Relaxed structures from a DFT study of Ag on Ir's site at the 1/2⟨110⟩ edge dislocation in Ir (Fm-3m)

They can include metastable forms and reference structures, such as a clean host or a free molecule. Learned potentials proposed many of the starting structures, and made any amorphous part.

The host alone in the perfect supercell (Ir288), relaxed in PBEsol:
288
Lattice="21.6691 0 0 10.8345 19.9043 0 0 0 9.383" pbc="T T T"
Ir 0 0 0
Ir 2.709 0 0
Ir 5.417 0 0
Ir 8.126 0 0
Ir 10.835 0 0
Ir 13.543 0 0
Ir 16.252 0 0
Ir 18.96 0 0
Ir 5.417 6.635 0
Ir 8.126 6.635 0
Ir 10.835 6.635 0
Ir 13.543 6.635 0
Ir 16.252 6.635 0
Ir 18.96 6.635 0
Ir 21.669 6.635 0
Ir 24.378 6.635 0
Ir 8.126 13.27 0
Ir 10.835 13.27 0
Ir 13.543 13.27 0
Ir 16.252 13.27 0
Ir 18.96 13.27 0
Ir 21.669 13.27 0
Ir 24.378 13.27 0
Ir 27.086 13.27 0
Ir 1.354 2.212 0.782
Ir 4.063 2.212 0.782
Ir 6.772 2.212 0.782
Ir 9.48 2.212 0.782
Ir 12.189 2.212 0.782
Ir 14.897 2.212 0.782
Ir 17.606 2.212 0.782
Ir 20.315 2.212 0.782
Ir 6.772 8.846 0.782
Ir 9.48 8.846 0.782
Ir 12.189 8.846 0.782
Ir 14.897 8.846 0.782
Ir 17.606 8.846 0.782
Ir 20.315 8.846 0.782
Ir 23.023 8.846 0.782
Ir 25.732 8.846 0.782
Ir 9.48 15.481 0.782
Ir 12.189 15.481 0.782
Ir 14.898 15.481 0.782
Ir 17.606 15.481 0.782
Ir 20.315 15.481 0.782
Ir 23.023 15.481 0.782
Ir 25.732 15.481 0.782
Ir 28.441 15.481 0.782
Ir 2.709 4.423 1.564
Ir 5.417 4.423 1.564
Ir 8.126 4.423 1.564
Ir 10.834 4.423 1.564
Ir 13.543 4.423 1.564
Ir 16.252 4.423 1.564
Ir 18.96 4.423 1.564
Ir 21.669 4.423 1.564
Ir 8.126 11.058 1.564
Ir 10.835 11.058 1.564
Ir 13.543 11.058 1.564
Ir 16.252 11.058 1.564
Ir 18.96 11.058 1.564
Ir 21.669 11.058 1.564
Ir 24.378 11.058 1.564
Ir 27.086 11.058 1.564
Ir 10.835 17.693 1.564
Ir 13.543 17.693 1.564
Ir 16.252 17.693 1.564
Ir 18.96 17.693 1.564
Ir 21.669 17.693 1.564
Ir 24.378 17.693 1.564
Ir 27.086 17.693 1.564
Ir 29.795 17.693 1.564
Ir 1.354 0 2.346
Ir 4.063 0 2.346
Ir 6.772 0 2.346
Ir 9.48 0 2.346
Ir 12.189 0 2.346
Ir 14.897 0 2.346
Ir 17.606 0 2.346
Ir 20.315 0 2.346
Ir 4.063 6.635 2.346
Ir 6.772 6.635 2.346
Ir 9.48 6.635 2.346
Ir 12.189 6.635 2.346
Ir 14.897 6.635 2.346
Ir 17.606 6.635 2.346
Ir 20.315 6.635 2.346
Ir 23.023 6.635 2.346
Ir 9.48 13.27 2.346
Ir 12.189 13.27 2.346
Ir 14.898 13.27 2.346
Ir 17.606 13.27 2.346
Ir 20.315 13.27 2.346
Ir 23.023 13.27 2.346
Ir 25.732 13.27 2.346
Ir 28.441 13.27 2.346
Ir 2.709 2.212 3.128
Ir 5.417 2.212 3.128
Ir 8.126 2.212 3.128
Ir 10.835 2.212 3.128
Ir 13.543 2.212 3.128
Ir 16.252 2.212 3.128
Ir 18.96 2.212 3.128
Ir 21.669 2.212 3.128
Ir 5.417 8.846 3.128
Ir 8.126 8.846 3.128
Ir 10.835 8.846 3.128
Ir 13.543 8.846 3.128
Ir 16.252 8.846 3.128
Ir 18.96 8.846 3.128
Ir 21.669 8.846 3.128
Ir 24.378 8.846 3.128
Ir 10.835 15.481 3.128
Ir 13.543 15.481 3.128
Ir 16.252 15.481 3.128
Ir 18.96 15.481 3.128
Ir 21.669 15.481 3.128
Ir 24.378 15.481 3.128
Ir 27.086 15.481 3.128
Ir 29.795 15.481 3.128
Ir 4.063 4.423 3.91
Ir 6.772 4.423 3.91
Ir 9.48 4.423 3.91
Ir 12.189 4.423 3.91
Ir 14.897 4.423 3.91
Ir 17.606 4.423 3.91
Ir 20.315 4.423 3.91
Ir 23.023 4.423 3.91
Ir 6.772 11.058 3.91
Ir 9.48 11.058 3.91
Ir 12.189 11.058 3.91
Ir 14.898 11.058 3.91
Ir 17.606 11.058 3.91
Ir 20.315 11.058 3.91
Ir 23.023 11.058 3.91
Ir 25.732 11.058 3.91
Ir 12.189 17.693 3.91
Ir 14.898 17.693 3.91
Ir 17.606 17.693 3.91
Ir 20.315 17.693 3.91
Ir 23.023 17.693 3.91
Ir 25.732 17.693 3.91
Ir 28.441 17.693 3.91
Ir 31.149 17.693 3.91
Ir 0 0 4.691
Ir 2.709 0 4.691
Ir 5.417 0 4.691
Ir 8.126 0 4.691
Ir 10.835 0 4.691
Ir 13.543 0 4.691
Ir 16.252 0 4.691
Ir 18.96 0 4.691
Ir 5.417 6.635 4.691
Ir 8.126 6.635 4.691
Ir 10.835 6.635 4.691
Ir 13.543 6.635 4.691
Ir 16.252 6.635 4.691
Ir 18.96 6.635 4.691
Ir 21.669 6.635 4.691
Ir 24.378 6.635 4.691
Ir 8.126 13.27 4.691
Ir 10.835 13.27 4.691
Ir 13.543 13.27 4.691
Ir 16.252 13.27 4.691
Ir 18.96 13.27 4.691
Ir 21.669 13.27 4.691
Ir 24.378 13.27 4.691
Ir 27.086 13.27 4.691
Ir 1.354 2.212 5.473
Ir 4.063 2.212 5.473
Ir 6.772 2.212 5.473
Ir 9.48 2.212 5.473
Ir 12.189 2.212 5.473
Ir 14.897 2.212 5.473
Ir 17.606 2.212 5.473
Ir 20.315 2.212 5.473
Ir 6.772 8.846 5.473
Ir 9.48 8.846 5.473
Ir 12.189 8.846 5.473
Ir 14.897 8.846 5.473
Ir 17.606 8.846 5.473
Ir 20.315 8.846 5.473
Ir 23.023 8.846 5.473
Ir 25.732 8.846 5.473
Ir 9.48 15.481 5.473
Ir 12.189 15.481 5.473
Ir 14.898 15.481 5.473
Ir 17.606 15.481 5.473
Ir 20.315 15.481 5.473
Ir 23.023 15.481 5.473
Ir 25.732 15.481 5.473
Ir 28.441 15.481 5.473
Ir 2.709 4.423 6.255
Ir 5.417 4.423 6.255
Ir 8.126 4.423 6.255
Ir 10.834 4.423 6.255
Ir 13.543 4.423 6.255
Ir 16.252 4.423 6.255
Ir 18.96 4.423 6.255
Ir 21.669 4.423 6.255
Ir 8.126 11.058 6.255
Ir 10.835 11.058 6.255
Ir 13.543 11.058 6.255
Ir 16.252 11.058 6.255
Ir 18.96 11.058 6.255
Ir 21.669 11.058 6.255
Ir 24.378 11.058 6.255
Ir 27.086 11.058 6.255
Ir 10.835 17.693 6.255
Ir 13.543 17.693 6.255
Ir 16.252 17.693 6.255
Ir 18.96 17.693 6.255
Ir 21.669 17.693 6.255
Ir 24.378 17.693 6.255
Ir 27.086 17.693 6.255
Ir 29.795 17.693 6.255
Ir 1.354 0 7.037
Ir 4.063 0 7.037
Ir 6.772 0 7.037
Ir 9.48 0 7.037
Ir 12.189 0 7.037
Ir 14.897 0 7.037
Ir 17.606 0 7.037
Ir 20.315 0 7.037
Ir 4.063 6.635 7.037
Ir 6.772 6.635 7.037
Ir 9.48 6.635 7.037
Ir 12.189 6.635 7.037
Ir 14.897 6.635 7.037
Ir 17.606 6.635 7.037
Ir 20.315 6.635 7.037
Ir 23.023 6.635 7.037
Ir 9.48 13.27 7.037
Ir 12.189 13.27 7.037
Ir 14.898 13.27 7.037
Ir 17.606 13.27 7.037
Ir 20.315 13.27 7.037
Ir 23.023 13.27 7.037
Ir 25.732 13.27 7.037
Ir 28.441 13.27 7.037
Ir 2.709 2.212 7.819
Ir 5.417 2.212 7.819
Ir 8.126 2.212 7.819
Ir 10.835 2.212 7.819
Ir 13.543 2.212 7.819
Ir 16.252 2.212 7.819
Ir 18.96 2.212 7.819
Ir 21.669 2.212 7.819
Ir 5.417 8.846 7.819
Ir 8.126 8.846 7.819
Ir 10.835 8.846 7.819
Ir 13.543 8.846 7.819
Ir 16.252 8.846 7.819
Ir 18.96 8.846 7.819
Ir 21.669 8.846 7.819
Ir 24.378 8.846 7.819
Ir 10.835 15.481 7.819
Ir 13.543 15.481 7.819
Ir 16.252 15.481 7.819
Ir 18.96 15.481 7.819
Ir 21.669 15.481 7.819
Ir 24.378 15.481 7.819
Ir 27.086 15.481 7.819
Ir 29.795 15.481 7.819
Ir 4.063 4.423 8.601
Ir 6.772 4.423 8.601
Ir 9.48 4.423 8.601
Ir 12.189 4.423 8.601
Ir 14.897 4.423 8.601
Ir 17.606 4.423 8.601
Ir 20.315 4.423 8.601
Ir 23.023 4.423 8.601
Ir 6.772 11.058 8.601
Ir 9.48 11.058 8.601
Ir 12.189 11.058 8.601
Ir 14.898 11.058 8.601
Ir 17.606 11.058 8.601
Ir 20.315 11.058 8.601
Ir 23.023 11.058 8.601
Ir 25.732 11.058 8.601
Ir 12.189 17.693 8.601
Ir 14.898 17.693 8.601
Ir 17.606 17.693 8.601
Ir 20.315 17.693 8.601
Ir 23.023 17.693 8.601
Ir 25.732 17.693 8.601
Ir 28.441 17.693 8.601
Ir 31.149 17.693 8.601

The defect in the perfect supercell (AgIr287), relaxed in PBEsol with the first 48 atoms held:
288
Lattice="21.6691 0 0 10.8345 19.9043 0 0 0 9.383" pbc="T T T"
Ir 5.417 6.635 0
Ir 8.126 6.635 0
Ir 10.835 6.635 0
Ir 13.543 6.635 0
Ir 9.48 2.212 0.782
Ir 17.606 8.846 0.782
Ir 20.315 8.846 0.782
Ir 23.023 8.846 0.782
Ir 20.315 15.481 0.782
Ir 8.126 4.423 1.564
Ir 10.835 4.423 1.564
Ir 18.96 11.058 1.564
Ir 21.669 11.058 1.564
Ir 9.48 0 2.346
Ir 6.772 6.635 2.346
Ir 9.48 6.635 2.346
Ir 12.189 6.635 2.346
Ir 20.315 13.27 2.346
Ir 16.252 8.846 3.128
Ir 18.96 8.846 3.128
Ir 21.669 8.846 3.128
Ir 24.378 8.846 3.128
Ir 9.48 4.423 3.91
Ir 20.315 11.058 3.91
Ir 5.417 6.635 4.692
Ir 8.126 6.635 4.692
Ir 10.835 6.635 4.692
Ir 13.543 6.635 4.692
Ir 9.48 2.212 5.473
Ir 17.606 8.846 5.473
Ir 20.315 8.846 5.473
Ir 23.023 8.846 5.473
Ir 20.315 15.481 5.473
Ir 8.126 4.423 6.255
Ir 10.835 4.423 6.255
Ir 18.96 11.058 6.255
Ir 21.669 11.058 6.255
Ir 9.48 0 7.037
Ir 6.772 6.635 7.037
Ir 9.48 6.635 7.037
Ir 12.189 6.635 7.037
Ir 20.315 13.27 7.037
Ir 16.252 8.846 7.819
Ir 18.96 8.846 7.819
Ir 21.669 8.846 7.819
Ir 24.378 8.846 7.819
Ir 9.48 4.423 8.601
Ir 20.315 11.058 8.601
Ir 0.02 0.033 0.011
Ir 2.712 0.001 0.001
Ir 5.42 0.002 0.001
Ir 8.127 0 0
Ir 10.833 -0.001 -0.001
Ir 13.54 0.002 0.001
Ir 16.247 0.002 0.001
Ir 18.942 0.03 0.01
Ir 16.251 6.635 0.001
Ir 18.96 6.635 0
Ir 21.669 6.636 0
Ir 24.379 6.635 0.001
Ir 8.125 13.265 0.001
Ir 10.835 13.266 0.001
Ir 13.544 13.269 0.001
Ir 16.252 13.269 0.001
Ir 18.961 13.269 0
Ir 21.669 13.269 0
Ir 24.377 13.269 0
Ir 27.085 13.269 0.001
Ir 1.357 2.216 0.784
Ir 4.066 2.213 0.783
Ir 6.771 2.212 0.783
Ir 12.188 2.212 0.783
Ir 14.894 2.213 0.783
Ir 17.603 2.216 0.783
Ir 20.315 2.216 0.782
Ir 6.771 8.846 0.783
Ir 9.48 8.845 0.782
Ir 12.189 8.846 0.783
Ir 14.898 8.846 0.782
Ir 25.732 8.846 0.782
Ir 9.48 15.45 0.805
Ir 12.182 15.486 0.776
Ir 14.898 15.481 0.782
Ir 17.607 15.481 0.782
Ir 23.022 15.48 0.783
Ir 25.731 15.481 0.781
Ir 28.449 15.487 0.777
Ir 2.706 4.419 1.562
Ir 5.418 4.425 1.565
Ir 13.543 4.425 1.564
Ir 16.254 4.419 1.562
Ir 18.961 4.427 1.565
Ir 21.669 4.428 1.565
Ir 8.125 11.055 1.565
Ir 10.835 11.055 1.565
Ir 13.544 11.057 1.563
Ir 16.252 11.057 1.564
Ir 24.378 11.057 1.564
Ir 27.086 11.058 1.563
Ir 10.854 17.692 1.593
Ir 13.544 17.693 1.57
Ir 16.256 17.693 1.566
Ir 18.961 17.692 1.564
Ir 21.667 17.693 1.564
Ir 24.374 17.693 1.566
Ir 27.085 17.694 1.571
Ir 29.775 17.692 1.596
Ir 1.358 0.003 2.345
Ir 4.065 0.001 2.346
Ir 6.773 0.001 2.346
Ir 12.187 0 2.346
Ir 14.895 0.002 2.346
Ir 17.602 0.004 2.345
Ir 4.064 6.636 2.347
Ir 14.897 6.636 2.347
Ir 17.605 6.635 2.346
Ir 20.315 6.636 2.345
Ir 23.025 6.635 2.346
Ir 9.48 13.265 2.349
Ir 12.19 13.269 2.346
Ir 14.898 13.269 2.346
Ir 17.607 13.269 2.345
Ir 23.023 13.269 2.345
Ir 25.732 13.269 2.346
Ir 28.44 13.269 2.347
Ir 31.149 19.898 2.336
Ir 2.712 2.213 3.13
Ir 5.418 2.212 3.128
Ir 8.126 2.212 3.128
Ir 10.834 2.212 3.128
Ir 13.542 2.212 3.128
Ir 16.249 2.213 3.131
Ir 18.96 2.214 3.125
Ir 21.67 2.214 3.126
Ir 5.418 8.848 3.129
Ir 8.126 8.845 3.129
Ir 10.834 8.845 3.129
Ir 13.542 8.848 3.129
Ir 10.835 15.479 3.131
Ir 13.546 15.479 3.126
Ir 16.253 15.48 3.127
Ir 18.961 15.481 3.128
Ir 21.669 15.481 3.128
Ir 24.376 15.48 3.127
Ir 27.083 15.479 3.126
Ir 29.795 15.479 3.132
Ir 4.064 4.424 3.909
Ir 6.771 4.423 3.91
Ir 12.188 4.423 3.91
Ir 14.896 4.424 3.91
Ir 17.605 4.425 3.91
Ir 20.315 4.419 3.913
Ir 23.025 4.425 3.911
Ir 6.77 11.056 3.909
Ir 9.48 11.062 3.907
Ir 12.19 11.056 3.909
Ir 14.899 11.057 3.91
Ir 17.607 11.058 3.91
Ir 23.023 11.058 3.909
Ir 25.731 11.057 3.91
Ir 12.195 17.692 3.911
Ir 14.903 17.693 3.91
Ir 17.606 17.693 3.909
Ir 20.315 17.693 3.91
Ir 23.023 17.692 3.91
Ir 25.726 17.692 3.909
Ir 28.435 17.693 3.909
Ir 31.149 17.693 3.91
Ir 0 0.002 4.688
Ir 2.712 0.002 4.694
Ir 5.419 0.001 4.692
Ir 8.126 0 4.692
Ir 10.834 0 4.692
Ir 13.542 0.001 4.692
Ir 16.249 0.002 4.694
Ir 18.96 0.002 4.689
Ir 16.252 6.633 4.691
Ir 18.961 6.635 4.691
Ir 21.669 6.636 4.691
Ir 24.377 6.633 4.691
Ir 8.125 13.267 4.694
Ir 10.835 13.267 4.694
Ir 13.546 13.268 4.689
Ir 16.253 13.269 4.691
Ir 18.961 13.269 4.691
Ir 21.669 13.269 4.691
Ir 24.377 13.269 4.691
Ir 27.083 13.268 4.689
Ir 1.355 2.212 5.473
Ir 4.063 2.212 5.473
Ir 6.772 2.212 5.474
Ir 12.188 2.212 5.474
Ir 14.897 2.212 5.473
Ir 17.605 2.212 5.473
Ir 20.315 2.216 5.471
Ir 6.77 8.846 5.474
Ir 9.48 8.845 5.474
Ir 12.19 8.846 5.474
Ir 14.898 8.845 5.473
Ir 25.731 8.845 5.473
Ir 9.48 15.487 5.484
Ir 12.193 15.477 5.474
Ir 14.9 15.479 5.474
Ir 17.608 15.481 5.474
Ir 23.022 15.48 5.474
Ir 25.73 15.48 5.474
Ir 28.437 15.478 5.475
Ir 10.854 17.693 6.224
Ir 13.544 17.691 6.248
Ir 27.086 17.692 6.25
Ir 29.776 17.693 6.227
Ir 2.709 4.423 6.256
Ir 5.417 4.424 6.255
Ir 13.543 4.424 6.255
Ir 16.251 4.423 6.256
Ir 18.96 4.426 6.255
Ir 21.67 4.426 6.255
Ir 8.126 11.053 6.255
Ir 10.834 11.054 6.255
Ir 13.541 11.062 6.257
Ir 16.252 11.056 6.255
Ir 24.377 11.056 6.255
Ir 27.089 11.062 6.257
Ir 16.256 17.693 6.253
Ir 18.962 17.692 6.256
Ir 21.668 17.693 6.256
Ir 24.374 17.693 6.254
Ir 4.064 0 7.039
Ir 6.772 0.001 7.037
Ir 12.188 0.001 7.037
Ir 14.896 0 7.038
Ir 20.315 0.031 7.015
Ir 4.063 6.635 7.037
Ir 14.897 6.635 7.037
Ir 17.606 6.635 7.036
Ir 20.315 6.636 7.037
Ir 23.023 6.635 7.037
Ir 9.48 13.265 7.038
Ir 12.192 13.265 7.037
Ir 14.901 13.268 7.037
Ir 17.607 13.269 7.037
Ir 23.023 13.269 7.037
Ir 25.729 13.268 7.037
Ir 28.438 13.265 7.036
Ir 12.181 19.898 7.043
Ir 28.448 19.899 7.043
Ir 2.709 2.212 7.819
Ir 5.418 2.212 7.819
Ir 8.126 2.212 7.819
Ir 10.834 2.212 7.82
Ir 13.543 2.212 7.819
Ir 16.251 2.212 7.819
Ir 18.96 2.215 7.819
Ir 21.669 2.216 7.818
Ir 5.416 8.846 7.819
Ir 8.126 8.845 7.819
Ir 10.835 8.846 7.82
Ir 13.544 8.846 7.819
Ir 29.775 15.448 7.809
Ir 10.853 15.45 7.81
Ir 13.547 15.479 7.819
Ir 16.255 15.479 7.818
Ir 18.962 15.482 7.82
Ir 21.668 15.482 7.819
Ir 24.375 15.479 7.818
Ir 27.083 15.48 7.819
Ir 4.064 4.423 8.601
Ir 6.771 4.423 8.601
Ir 12.189 4.423 8.601
Ir 14.897 4.424 8.601
Ir 17.605 4.426 8.6
Ir 20.315 4.424 8.601
Ir 23.025 4.427 8.601
Ir 6.77 11.054 8.602
Ir 9.48 11.057 8.601
Ir 12.19 11.054 8.602
Ir 14.898 11.057 8.602
Ir 17.606 11.058 8.601
Ir 23.023 11.058 8.601
Ir 25.731 11.058 8.602
Ir 12.23 17.692 8.601
Ir 14.905 17.693 8.6
Ir 17.6 17.693 8.602
Ir 20.315 17.693 8.601
Ir 23.03 17.692 8.601
Ir 25.725 17.693 8.602
Ir 28.4 17.693 8.602
Ag 31.149 17.693 8.601
